Relaxed structures: P-3m1 MgBe2N2(10-11) on C2/m Ga2O3(100)

2 cells of MgBe2N2(10-11) on 2 of Ga2O3(100), with [1-210] along [010]; the film is strained by +3.5% and +2.6% in the plane and −1.2% along its normal. The learned potential PET-MAD placed the film on the substrate, for up to three pairs of terminations. DFT then relaxed up to 6 Å on each side of the interface, with the rest of the substrate held and the rest of the film rigid, and the same atoms of each slab alone.

The strained slab of P-3m1 MgBe2N2(10-11) alone (28 Be, 14 Mg and 28 N atoms), relaxed in r2SCAN+rVV10:
70
Lattice="3.0397 0 0 0 11.6139 0 0 0 28" pbc="T T F"
Be 2.281 2.516 6.853
Be 0.762 8.323 6.853
N 0.762 1.742 7.114
N 2.281 7.549 7.114
Mg 0.762 5.777 7.224
Mg 2.282 11.584 7.224
N 2.281 4.117 7.433
N 0.762 9.924 7.433
Be 0.762 3.37 7.964
Be 2.281 9.177 7.964
Be 0.762 1.363 8.849
Be 2.281 7.17 8.849
N 2.282 0.543 9.361
N 0.762 6.35 9.361
Mg 2.282 4.661 9.523
Mg 0.762 10.468 9.523
N 0.762 2.958 9.671
N 2.282 8.765 9.671
Be 2.282 2.139 10.189
Be 0.762 7.946 10.189
Be 2.282 0.183 11.083
Be 0.762 5.99 11.083
N 2.281 5.168 11.612
N 0.761 10.975 11.612
Mg 0.762 3.47 11.757
Mg 2.282 9.277 11.757
N 2.282 1.772 11.899
N 0.762 7.579 11.899
Be 0.761 0.951 12.427
Be 2.281 6.758 12.427
Be 2.282 4.816 13.328
Be 0.762 10.623 13.328
N 0.761 3.994 13.856
N 2.281 9.801 13.856
Mg 2.282 2.296 14.001
Mg 0.762 8.104 14.001
N 0.762 0.598 14.143
N 2.282 6.405 14.143
Be 0.761 5.584 14.671
Be 2.281 11.391 14.671
Be 0.762 3.642 15.572
Be 2.282 9.449 15.572
N 2.281 2.82 16.101
N 0.761 8.627 16.101
Mg 0.762 1.123 16.246
Mg 2.282 6.93 16.246
N 0.762 5.231 16.387
N 2.282 11.038 16.387
Be 2.281 4.41 16.916
Be 0.761 10.217 16.916
Be 2.281 2.455 17.806
Be 0.761 8.262 17.806
N 0.76 1.635 18.316
N 2.28 7.442 18.316
Mg 0.762 5.742 18.474
Mg 2.282 11.549 18.474
N 2.281 4.048 18.629
N 0.761 9.855 18.629
Be 0.76 3.229 19.149
Be 2.28 9.036 19.149
Be 0.76 1.225 20.029
Be 2.28 7.032 20.029
N 2.279 0.483 20.557
N 0.759 6.29 20.557
Mg 2.283 4.626 20.775
Mg 0.763 10.433 20.775
N 0.758 2.858 20.875
N 2.278 8.665 20.875
Be 2.277 2.086 21.142
Be 0.757 7.893 21.142
